Relaxed structures from a DFT study of interstitial H near the interface of amorphous Al2O3 on amorphous InGa3Zn2O8

They can include metastable forms and reference structures, such as a clean host or a free molecule. Learned potentials proposed many of the starting structures, and made any amorphous part.

A periodic cell (Al52Ga30HIn10O158Zn20, charge -1), relaxed in r2SCAN:
271
Lattice="11 0 0 0 11 0 0 0 25.3497" pbc="T T T"
Ga 8.365 3.923 0.233
O 7.861 9.382 0.222
O 0.277 9.909 0.281
In 2.504 3.9 0.433
Zn 7.563 0.342 0.727
Zn 3.601 0.682 0.69
O 5.605 7.184 0.731
Ga 9.576 9.099 0.933
Ga 5.529 5.23 0.969
Ga 3.416 7.338 1.011
O 5.762 3.195 1.207
O 3.67 5.468 1.154
O 8.935 5.485 1.157
O 1.499 7.733 1.204
In 10.972 6.196 1.271
O 8.98 2.84 1.607
O 2.97 2.291 1.678
Zn 10.923 2.867 1.708
O 3.273 10.109 1.73
O 0.337 0.983 1.773
Zn 1.418 9.731 1.915
O 8.967 10.569 2.13
O 6.25 0.366 2.175
O 0.774 4.467 2.333
O 9.849 7.811 2.331
Ga 6.021 2.11 2.63
O 5.984 5.508 2.805
Zn 8.284 6.417 2.775
O 3.908 7.819 2.774
O 7.232 8.014 3.078
Ga 10.253 0.391 3.188
Zn 8.698 3.684 3.286
Ga 5.601 7.291 3.323
Ga 2.804 2.018 3.463
Ga 3.822 9.866 3.457
In 7.258 10.027 3.469
O 0.357 9.846 3.609
O 4.625 2.545 3.871
O 7.279 2.475 3.916
Zn 4.749 4.588 3.924
O 0.916 6.725 3.869
Ga 10.686 8.089 3.97
O 2.832 0.348 4.13
Ga 1.253 4.813 4.09
O 9.987 1.892 4.288
O 8.688 5.258 4.306
Zn 2.765 7.148 4.32
O 5.395 9.773 4.39
O 1.753 2.962 4.585
O 3.082 5.234 4.679
O 8.648 10.71 4.896
O 2.934 8.922 5.027
O 5.145 7.227 5.146
Ga 8.269 1.548 5.219
Zn 1.586 10.355 5.157
Ga 5.414 2.456 5.596
O 5.843 4.261 5.633
O 9.992 8.024 5.636
O 0.493 4.706 5.824
Zn 10.628 2.944 5.907
Ga 4.61 8.856 5.98
O 6.591 1.139 6.055
In 7.747 5.006 6.212
Zn 4.737 5.898 6.418
O 8.686 2.907 6.49
In 2.397 3.845 6.563
Zn 10.704 6.335 6.579
In 9.075 9.605 6.689
O 0.502 10.285 6.687
O 3.999 2.42 6.778
O 4.505 10.452 6.998
O 7.029 9.169 7.173
O 0.9 2.468 7.437
Ga 6.295 10.836 7.364
O 9.142 5.769 7.453
O 1.281 7.051 7.476
O 6.265 6.039 7.632
O 4.168 8.029 7.74
Zn 1.379 0.585 7.809
O 3.595 5.097 7.75
Ga 0.766 8.735 7.783
O 8.802 0.341 7.973
Ga 4.398 1.859 8.492
In 8.022 2.268 8.524
O 10.029 8.875 8.486
O 6.096 1.131 8.708
Zn 2.85 6.731 8.69
Ga 3.781 9.775 8.656
In 6.161 7.839 8.795
O 3.056 0.714 8.909
Ga 5.408 4.832 8.92
O 1.96 9.489 8.904
O 7.093 4.04 9.064
Ga 0.326 2.735 9.223
Zn 8.74 5.231 9.242
O 9.65 3.35 9.502
O 0.132 0.864 9.669
O 4.478 3.284 9.651
O 5.331 9.612 9.668
O 1.608 3.951 9.801
Ga 9.325 10.82 9.769
O 7.798 7.2 9.947
O 4.853 6.301 9.953
Ga 9.478 7.963 10
H 7.844 9.898 10.001
O 10.109 6.286 10.37
Zn 1.725 10.98 10.359
Zn 6.427 0.046 10.534
O 8.215 1.205 10.536
O 2.169 6.927 10.65
Ga 3.067 3.354 10.815
O 10.051 9.457 11.051
In 0.769 5.425 11.155
O 2.892 9.838 11.318
O 2.453 1.765 11.533
In 9.184 2.639 11.648
Zn 7.846 6.293 11.749
Ga 4.426 6.381 11.745
Ga 2.196 8.3 11.924
O 5.394 0.951 12.001
O 0.031 3.55 11.992
O 3.535 4.679 12.041
O 8.258 4.476 12.19
Zn 3.685 0.207 12.416
O 6.085 6.905 12.407
Ga 1.108 1.558 12.831
O 10.321 1.121 12.864
Ga 9.921 9.093 12.872
O 3.522 7.489 12.984
O 8.535 7.841 12.954
O 0.695 8.33 13.085
O 0.662 5.649 13.304
Ga 6.212 1.831 13.354
O 2.022 0.092 13.521
Ga 6.774 8.239 13.528
O 8.048 2.115 13.649
O 6.004 3.648 13.647
Al 0.096 4.059 13.709
Zn 4.137 4.134 13.756
O 6.626 10.031 13.781
Al 7.844 4.061 13.853
O 1.322 2.857 14.093
Al 0.752 7.043 14.321
O 9.751 10.022 14.455
Ga 9.476 0.948 14.593
O 9.586 4.023 14.62
O 7.534 5.589 14.805
Al 3.789 7.502 14.809
O 4.253 5.703 15.015
O 5.553 1.354 15.094
O 5.811 7.614 15.091
O 3.413 9.293 15.108
Al 2.061 10.477 15.141
O 2.151 6.789 15.302
Al 6.523 10.847 15.307
O 10.38 7.274 15.37
O 3.347 3.427 15.508
Al 5.92 5.79 15.628
Al 8.812 6.49 15.744
O 8.113 0.368 15.924
O 10.593 1.9 15.926
Al 1.507 2.512 15.859
Al 2.62 5.124 15.899
Al 10.003 8.999 15.962
O 0.739 9.661 16.05
O 2.35 0.956 16.056
Al 4.855 2.686 16.149
O 0.919 4.286 16.14
O 8.314 8.214 16.095
Al 9.9 3.569 16.409
O 5.883 4.12 16.475
O 5.798 9.816 16.515
Al 6.638 8.219 16.738
Al 4.134 9.369 16.739
O 9.065 5.181 16.947
O 8.181 2.87 16.964
O 4.165 7.662 17.047
O 6.761 6.374 17.182
Al 7.397 4.417 17.371
Al 8.076 1.209 17.485
O 2.752 5.316 17.644
O 4.426 1.945 17.656
O 2.989 10.204 17.666
O 1.659 2.534 17.82
Al 1.237 9.629 17.779
Al 2.796 1.032 17.925
O 10.289 9.117 18.109
O 10.411 3.464 18.231
Al 1.282 4.354 18.233
Al 2.988 6.992 18.168
O 1.516 7.964 18.238
O 6.646 0.62 18.34
O 9.467 0.814 18.503
O 6.951 8.549 18.465
O 0.998 0.202 18.608
Al 0.036 1.805 18.557
O 0.223 5.747 18.571
Al 7.353 6.845 18.935
Al 9.576 5.065 18.96
Al 10.862 7.442 18.952
O 7.61 4.786 19.092
O 9.098 6.875 19.095
Al 5.248 1.565 19.213
Al 6.487 10.072 19.386
Al 9.562 10.242 19.356
O 3.518 0.946 19.675
O 4.84 9.361 19.677
O 3.56 6.828 19.81
O 1.956 4.265 20.046
O 6.066 2.922 20.133
O 6.062 6.454 20.093
O 8.065 10.071 20.24
O 0.564 1.89 20.277
Al 1.083 0.148 20.495
Al 6.242 4.712 20.525
O 5.828 0.474 20.634
O 2.212 9.749 20.603
O 9.883 4.713 20.686
O 0.296 7.502 20.676
Al 5.008 7.838 20.665
Al 3.888 10.484 20.688
Al 3.023 5.493 20.805
O 10.54 10.315 20.79
Al 1.396 3.058 21.231
O 4.457 4.606 21.379
Al 6.663 1.834 21.491
Al 0.144 5.837 21.543
Al 1.835 8.153 21.544
O 6.354 8.573 21.65
O 1.903 6.251 21.938
O 3.69 8.218 21.91
Al 7.705 9.573 21.908
O 8.342 2.352 21.985
O 7.277 4.89 22.037
O 2.771 2.457 22.247
Al 8.963 4.225 22.152
O 1.106 0.391 22.294
O 0.509 3.99 22.407
O 4.014 10.947 22.494
Al 10.722 10.176 22.609
Al 4.21 3.406 22.663
O 9.192 9.062 22.738
O 5.708 2.478 22.848
O 9.874 6.048 22.773
O 7.197 0.101 22.869
O 0.909 8.822 23.048
Al 2.574 0.837 23.055
O 5.076 6.386 23.437
Al 8.526 1.362 23.475
Al 6.653 5.772 23.454
Al 4.291 7.909 23.507
Al 5.467 10.806 23.543
Al 9.325 7.477 23.566
O 10.031 0.487 23.887
O 9.323 3.785 23.948
Al 0.089 3.983 24.081
O 7.655 7.113 24.059
O 5.452 9.148 24.171
O 4.093 3.498 24.424
O 2.156 0.574 24.712
O 2.954 8.016 24.651
Al 5.756 2.612 24.773
O 6.689 4.581 24.832
Al 1.125 8.393 24.797
O 5.167 0.881 24.905
O 7.581 1.927 24.874
O 0.961 5.184 25.014
O 10.338 7.712 25.004
O 0.556 2.61 25.096
Al 6.652 8.199 25.087
Al 0.443 0.764 25.245

A periodic cell (Al52Ga30HIn10O158Zn20, charge -1), relaxed in r2SCAN:
271
Lattice="11 0 0 0 11 0 0 0 25.3497" pbc="T T T"
Ga 8.363 3.897 0.229
O 7.855 9.365 0.23
O 0.28 9.901 0.274
In 2.505 3.892 0.429
Zn 7.558 0.328 0.7
Zn 3.607 0.673 0.678
O 5.621 7.181 0.767
Ga 9.578 9.084 0.926
Ga 5.533 5.223 0.966
Ga 3.41 7.327 1.013
O 5.765 3.183 1.203
O 3.673 5.46 1.157
O 8.94 5.457 1.164
O 1.495 7.723 1.208
In 10.971 6.18 1.26
O 8.973 2.815 1.614
O 2.977 2.282 1.676
Zn 10.918 2.855 1.698
O 3.284 10.094 1.717
O 0.347 0.972 1.766
Zn 1.427 9.731 1.899
O 8.976 10.555 2.115
O 6.256 0.347 2.163
O 0.774 4.451 2.331
O 9.854 7.793 2.332
Ga 6.028 2.091 2.618
O 5.992 5.485 2.807
Zn 8.296 6.385 2.783
O 3.912 7.807 2.778
O 7.252 7.98 3.117
Ga 10.261 0.371 3.173
Zn 8.695 3.656 3.292
Ga 5.609 7.27 3.311
Ga 3.838 9.841 3.441
In 7.268 10.003 3.442
Ga 2.814 2.003 3.457
O 0.37 9.831 3.603
O 7.272 2.438 3.934
O 4.637 2.525 3.867
Zn 4.762 4.563 3.924
O 0.936 6.703 3.872
Ga 10.711 8.069 3.957
O 2.858 0.329 4.117
Ga 1.257 4.791 4.085
O 9.999 1.867 4.282
O 8.703 5.223 4.317
Zn 2.785 7.12 4.325
O 5.408 9.746 4.38
O 1.751 2.933 4.586
O 3.091 5.199 4.678
O 8.666 10.677 4.865
O 2.942 8.899 5.03
O 5.138 7.2 5.144
Zn 1.607 10.344 5.135
Ga 8.296 1.51 5.215
Ga 5.465 2.426 5.574
O 5.875 4.238 5.633
O 10.039 7.997 5.636
O 0.509 4.688 5.827
Zn 10.672 2.903 5.896
Ga 4.612 8.83 5.969
O 6.63 1.106 6.085
In 7.784 4.959 6.232
Zn 4.778 5.858 6.417
O 8.725 2.867 6.489
In 2.42 3.839 6.553
Zn 10.735 6.314 6.595
In 9.109 9.567 6.643
O 4.029 2.412 6.749
O 0.575 10.288 6.696
O 4.527 10.424 6.982
O 7.09 9.145 7.197
Ga 6.303 10.788 7.389
O 0.934 2.46 7.452
O 9.169 5.75 7.476
O 1.302 7.056 7.487
O 6.297 6.013 7.64
O 3.617 5.086 7.748
Zn 1.493 0.59 7.791
O 4.212 8.02 7.775
Ga 0.85 8.754 7.786
O 8.919 0.278 7.91
Ga 4.446 1.897 8.463
In 8.048 2.157 8.489
O 10.095 8.94 8.521
O 6.127 1.145 8.692
Zn 2.874 6.707 8.704
Ga 3.86 9.764 8.671
In 6.194 7.806 8.792
O 3.153 0.711 8.901
Ga 5.454 4.814 8.936
O 2.038 9.495 8.925
O 7.131 3.977 8.995
Ga 0.349 2.707 9.249
Zn 8.786 5.1 9.24
O 9.622 3.185 9.526
O 0.289 0.819 9.635
O 5.496 9.684 9.604
Ga 9.67 10.786 9.626
O 4.504 3.285 9.659
O 1.627 3.928 9.799
O 4.887 6.281 9.965
O 7.815 7.292 9.989
Ga 9.541 7.883 9.961
O 10.138 6.196 10.255
Zn 1.935 0.04 10.402
O 8.29 0.773 10.421
Zn 6.324 0.22 10.604
O 2.135 6.907 10.616
Ga 3.09 3.328 10.828
O 9.924 9.419 11.002
In 0.771 5.371 11.14
O 2.985 9.786 11.357
O 2.404 1.763 11.521
H 7.023 2.427 11.589
In 8.97 2.511 11.654
Zn 7.864 6.309 11.773
Ga 4.462 6.358 11.767
O 10.945 3.448 11.942
Ga 2.2 8.265 11.903
O 3.54 4.665 12.036
O 5.242 0.897 12.079
O 8.388 4.555 12.259
O 6.101 6.925 12.401
Zn 3.627 0.127 12.616
O 10.228 1.072 12.824
Ga 1 1.604 12.779
Ga 9.891 9.131 12.857
O 3.509 7.448 12.977
O 8.546 7.848 12.966
O 0.663 8.317 13.023
Ga 6.277 1.981 13.158
O 0.613 5.627 13.242
O 1.882 0.097 13.496
Ga 6.785 8.251 13.537
Al 0.002 4.047 13.631
O 6.028 3.758 13.656
O 6.664 10.041 13.743
O 8.085 2.192 13.834
Zn 4.148 4.154 13.768
Al 7.875 4.115 13.897
O 1.245 2.877 14.075
Al 0.718 7.024 14.267
O 9.753 10.035 14.454
Ga 9.441 0.969 14.619
O 9.602 4.119 14.68
O 7.533 5.634 14.834
Al 3.761 7.507 14.817
O 5.558 1.419 14.991
O 4.243 5.721 15.034
O 3.371 9.33 15.042
O 5.801 7.637 15.082
Al 1.991 10.495 15.121
Al 6.506 10.918 15.234
O 2.115 6.774 15.25
O 10.381 7.279 15.351
O 3.33 3.435 15.479
Al 5.912 5.81 15.639
Al 1.481 2.528 15.84
Al 8.828 6.492 15.752
O 8.096 0.354 15.938
O 10.578 1.917 15.933
Al 2.608 5.13 15.895
Al 9.992 9.003 15.949
O 2.325 0.969 16.022
Al 4.865 2.69 16.096
O 8.321 8.216 16.098
O 0.715 9.666 16.059
O 0.926 4.292 16.19
Al 9.898 3.589 16.43
O 5.78 9.861 16.45
O 5.874 4.134 16.478
Al 6.637 8.266 16.707
Al 4.115 9.419 16.669
O 8.178 2.883 16.986
O 9.048 5.202 16.984
O 4.102 7.707 16.976
O 6.722 6.41 17.195
Al 7.38 4.423 17.382
Al 8.069 1.216 17.481
O 4.428 1.946 17.611
O 2.751 5.344 17.637
O 2.982 10.224 17.64
O 1.655 2.53 17.819
Al 1.228 9.641 17.781
Al 2.795 1.05 17.897
Al 2.981 7.022 18.15
O 10.28 9.124 18.122
O 10.411 3.476 18.244
Al 1.272 4.369 18.21
O 1.506 7.981 18.247
O 6.638 0.638 18.341
O 6.934 8.593 18.438
O 9.458 0.823 18.51
O 0.988 0.204 18.614
Al 0.034 1.813 18.558
O 0.213 5.764 18.581
Al 7.336 6.883 18.916
Al 9.561 5.086 18.959
Al 10.848 7.461 18.957
O 7.591 4.804 19.1
O 9.08 6.897 19.106
Al 5.241 1.589 19.185
Al 6.479 10.1 19.377
Al 9.551 10.25 19.358
O 3.522 0.968 19.649
O 4.842 9.379 19.691
O 3.564 6.849 19.79
O 1.959 4.272 20.03
O 6.046 2.949 20.119
O 6.065 6.489 20.1
O 8.05 10.068 20.245
O 0.56 1.895 20.281
Al 1.072 0.153 20.496
Al 6.243 4.741 20.512
O 5.821 0.501 20.631
O 2.217 9.767 20.608
O 9.873 4.724 20.685
O 0.284 7.521 20.682
Al 5 7.858 20.67
Al 3.89 10.519 20.675
Al 3.021 5.508 20.78
O 10.528 10.323 20.795
Al 1.401 3.069 21.216
O 4.454 4.634 21.381
Al 6.648 1.869 21.47
Al 0.138 5.846 21.53
Al 1.831 8.16 21.538
O 6.331 8.582 21.69
O 1.897 6.254 21.918
O 3.68 8.202 21.917
Al 7.697 9.57 21.912
O 8.331 2.355 21.978
O 7.271 4.896 22.036
Al 8.96 4.231 22.148
O 2.773 2.462 22.237
O 1.1 0.392 22.299
O 0.51 3.991 22.398
O 4.013 10.95 22.49
Al 10.717 10.174 22.608
Al 4.205 3.422 22.655
O 9.188 9.057 22.74
O 5.706 2.495 22.842
O 9.877 6.046 22.776
O 7.197 0.088 22.884
Al 2.573 0.842 23.048
O 0.906 8.822 23.049
Al 8.516 1.354 23.461
Al 6.652 5.767 23.457
O 5.076 6.384 23.486
Al 4.286 7.907 23.51
Al 5.466 10.793 23.536
Al 9.322 7.474 23.562
O 10.023 0.483 23.887
O 9.322 3.786 23.945
Al 0.089 3.981 24.07
O 7.655 7.105 24.064
O 5.436 9.145 24.193
O 4.089 3.497 24.421
O 2.158 0.578 24.707
O 2.949 8.007 24.656
Al 5.753 2.611 24.761
O 6.69 4.573 24.835
Al 1.124 8.386 24.792
O 5.173 0.878 24.895
O 7.583 1.929 24.868
O 0.966 5.176 25.009
O 10.335 7.703 25.005
O 0.55 2.607 25.092
Al 6.644 8.187 25.087
Al 0.442 0.759 25.232

A periodic cell (Al52Ga30HIn10O158Zn20, charge -1), relaxed in r2SCAN:
271
Lattice="11 0 0 0 11 0 0 0 25.3497" pbc="T T T"
Ga 8.361 3.894 0.233
O 7.869 9.363 0.234
O 0.28 9.895 0.283
In 2.506 3.894 0.434
Zn 7.574 0.317 0.712
Zn 3.594 0.676 0.677
O 5.63 7.188 0.774
Ga 9.585 9.074 0.939
Ga 5.54 5.226 0.959
Ga 3.414 7.331 1.009
O 5.777 3.176 1.207
O 3.682 5.463 1.152
O 8.943 5.453 1.167
O 1.5 7.717 1.202
In 10.974 6.175 1.257
O 8.972 2.809 1.616
O 2.981 2.286 1.68
Zn 10.921 2.852 1.705
O 3.287 10.097 1.718
O 0.352 0.969 1.767
Zn 1.434 9.713 1.905
O 8.991 10.541 2.142
O 6.284 0.332 2.176
O 0.779 4.45 2.334
O 9.873 7.783 2.343
Ga 6.048 2.075 2.613
O 6.012 5.487 2.797
Zn 8.308 6.387 2.788
O 3.92 7.815 2.773
O 7.268 7.985 3.12
Ga 10.29 0.36 3.182
Zn 8.702 3.653 3.291
Ga 5.621 7.276 3.287
Ga 3.845 9.847 3.44
Ga 2.831 2.001 3.462
In 7.299 10.003 3.482
O 0.392 9.822 3.615
O 7.29 2.418 3.941
O 4.661 2.513 3.863
Zn 4.792 4.546 3.907
O 0.973 6.707 3.879
Ga 10.731 8.058 3.973
O 2.859 0.328 4.12
Ga 1.278 4.8 4.084
O 10.025 1.862 4.284
O 8.732 5.219 4.315
Zn 2.821 7.12 4.341
O 5.42 9.766 4.376
O 1.762 2.933 4.583
O 3.123 5.189 4.658
O 8.711 10.668 4.916
O 2.961 8.908 5.038
O 5.149 7.216 5.127
Ga 8.331 1.506 5.22
Zn 1.619 10.345 5.159
Ga 5.522 2.416 5.559
O 5.939 4.229 5.61
O 10.062 7.981 5.649
O 0.546 4.693 5.836
Zn 10.726 2.898 5.894
Ga 4.642 8.857 5.958
O 6.681 1.102 6.108
In 7.842 4.977 6.235
Zn 4.839 5.834 6.365
O 8.778 2.85 6.503
In 2.458 3.828 6.536
Zn 10.793 6.327 6.627
O 4.072 2.412 6.718
In 9.176 9.574 6.705
O 0.587 10.267 6.724
O 4.569 10.45 6.98
O 7.133 9.152 7.182
Ga 6.345 10.791 7.435
O 0.984 2.443 7.461
O 9.234 5.718 7.501
O 1.389 7.04 7.518
O 6.345 6.011 7.606
O 3.684 5.067 7.697
O 4.247 8.058 7.762
Ga 0.907 8.732 7.828
Zn 1.465 0.551 7.88
O 8.88 0.245 8.1
Ga 4.468 1.927 8.438
In 8.084 2.226 8.498
O 10.153 8.833 8.474
O 6.162 1.204 8.686
Zn 2.983 6.684 8.677
In 6.213 7.819 8.738
Ga 3.888 9.794 8.662
O 3.197 0.728 8.902
Ga 5.488 4.825 8.918
O 2.065 9.53 8.969
O 7.174 4.019 9.064
Ga 0.433 2.745 9.256
Zn 8.851 5.141 9.29
O 9.702 3.234 9.521
O 5.567 9.746 9.548
O 4.524 3.305 9.644
O 0.321 0.853 9.695
O 1.674 4.008 9.78
Ga 9.633 10.971 9.817
O 4.856 6.296 9.889
O 7.814 7.279 9.941
Ga 9.525 7.919 9.924
O 10.198 6.284 10.314
Zn 2.112 0.128 10.497
Zn 6.259 0.337 10.569
O 8.248 1.057 10.563
O 2.333 6.923 10.717
Ga 3.115 3.336 10.823
O 9.769 9.485 10.99
In 0.845 5.439 11.168
O 3.152 9.781 11.362
O 2.33 1.829 11.467
In 9.19 2.639 11.669
Zn 7.705 6.34 11.692
Ga 4.221 6.388 11.671
O 5.28 1.119 12.008
O 10.972 3.646 11.981
Ga 2.21 8.367 11.961
O 8.251 4.572 12.104
O 3.504 4.654 12.053
O 5.916 6.815 12.335
O 10.369 1.064 12.806
Ga 9.772 9.109 12.84
Zn 4.129 10.669 12.819
Ga 1.175 1.476 12.876
O 8.298 7.955 12.917
O 0.592 8.339 12.961
O 3.442 7.491 13.065
O 0.801 5.661 13.288
Ga 6.343 1.808 13.386
O 2.112 0.011 13.502
Ga 6.487 8.157 13.455
H 7.216 0.399 13.584
O 8.258 2.38 13.649
O 6.06 3.637 13.624
Al 0.114 4.11 13.696
O 5.756 9.813 13.691
Zn 4.211 4.126 13.754
Al 7.862 4.18 13.793
O 1.279 2.844 14.073
Al 0.773 7.082 14.265
O 9.676 10.034 14.416
Ga 9.421 0.998 14.55
O 9.628 4.314 14.64
O 7.468 5.626 14.797
Al 3.743 7.5 14.893
O 4.203 5.691 15.036
O 5.438 1.384 15.097
O 5.762 7.571 15.119
O 3.355 9.297 15.141
Al 6.412 10.858 15.094
O 10.355 7.3 15.245
Al 2.022 10.48 15.156
O 2.095 6.815 15.352
O 3.296 3.43 15.504
Al 5.87 5.781 15.67
Al 8.841 6.435 15.659
Al 1.474 2.535 15.847
O 8.027 0.359 15.85
O 10.529 1.962 15.857
Al 2.584 5.127 15.895
Al 9.955 8.993 15.903
O 0.675 9.668 16.036
O 2.275 0.964 16.055
O 0.895 4.296 16.145
O 8.316 8.165 16.083
Al 4.793 2.684 16.159
Al 9.871 3.621 16.391
O 5.808 9.827 16.433
O 5.837 4.113 16.494
Al 6.644 8.229 16.708
Al 4.139 9.405 16.742
O 8.154 2.881 16.928
O 9.019 5.211 16.967
O 4.114 7.686 17.032
O 6.695 6.375 17.214
Al 8.018 1.199 17.413
Al 7.361 4.415 17.375
O 2.721 5.323 17.645
O 4.36 1.96 17.676
O 2.958 10.218 17.658
O 1.608 2.538 17.82
Al 1.19 9.63 17.77
Al 2.743 1.039 17.931
O 10.266 9.116 18.129
O 10.371 3.478 18.222
Al 1.248 4.364 18.227
Al 2.951 7.003 18.159
O 1.482 7.973 18.245
O 6.605 0.639 18.331
O 6.929 8.575 18.439
O 9.422 0.814 18.455
O 0.961 0.206 18.604
Al 10.986 1.818 18.558
O 0.188 5.757 18.575
Al 7.321 6.865 18.918
Al 9.537 5.075 18.962
Al 10.824 7.455 18.962
O 7.584 4.772 19.101
O 9.061 6.882 19.125
Al 5.207 1.575 19.212
Al 9.531 10.258 19.343
Al 6.466 10.095 19.363
O 3.472 0.948 19.69
O 4.825 9.368 19.674
O 3.54 6.835 19.8
O 1.937 4.267 20.041
O 6.027 2.932 20.137
O 6.048 6.466 20.098
O 8.035 10.076 20.235
O 0.53 1.893 20.276
Al 1.063 0.15 20.486
Al 6.233 4.721 20.516
O 5.8 0.484 20.632
O 2.191 9.745 20.606
O 9.866 4.71 20.686
O 0.273 7.504 20.684
Al 4.989 7.843 20.657
Al 3.865 10.486 20.687
Al 3.007 5.495 20.795
O 10.509 10.332 20.784
Al 1.383 3.054 21.222
O 4.442 4.623 21.392
Al 6.641 1.844 21.479
Al 0.128 5.833 21.535
Al 1.818 8.147 21.538
O 6.323 8.57 21.671
O 1.886 6.248 21.932
O 3.676 8.205 21.91
Al 7.686 9.564 21.899
O 8.324 2.347 21.981
O 7.263 4.888 22.038
O 2.76 2.457 22.245
Al 8.951 4.22 22.15
O 1.092 0.39 22.288
O 0.497 3.981 22.403
O 4.001 10.936 22.497
Al 10.707 10.171 22.597
Al 4.199 3.409 22.661
O 9.178 9.054 22.73
O 5.697 2.477 22.85
O 9.868 6.038 22.779
O 7.187 0.088 22.872
Al 2.562 0.834 23.046
O 0.896 8.82 23.047
Al 8.513 1.347 23.462
Al 6.649 5.768 23.456
O 5.073 6.386 23.491
Al 4.289 7.911 23.503
Al 5.459 10.795 23.539
Al 9.32 7.473 23.56
O 10.019 0.475 23.887
O 9.316 3.777 23.949
Al 0.083 3.972 24.076
O 7.654 7.106 24.063
O 5.446 9.143 24.187
O 4.089 3.489 24.428
O 2.149 0.57 24.705
O 2.953 8.015 24.652
Al 5.751 2.6 24.767
O 6.691 4.573 24.836
Al 1.123 8.386 24.79
O 5.167 0.87 24.905
O 7.581 1.916 24.872
O 0.966 5.169 25.008
O 10.334 7.699 25.005
O 0.544 2.6 25.098
Al 6.651 8.191 25.089
Al 0.437 0.753 25.237
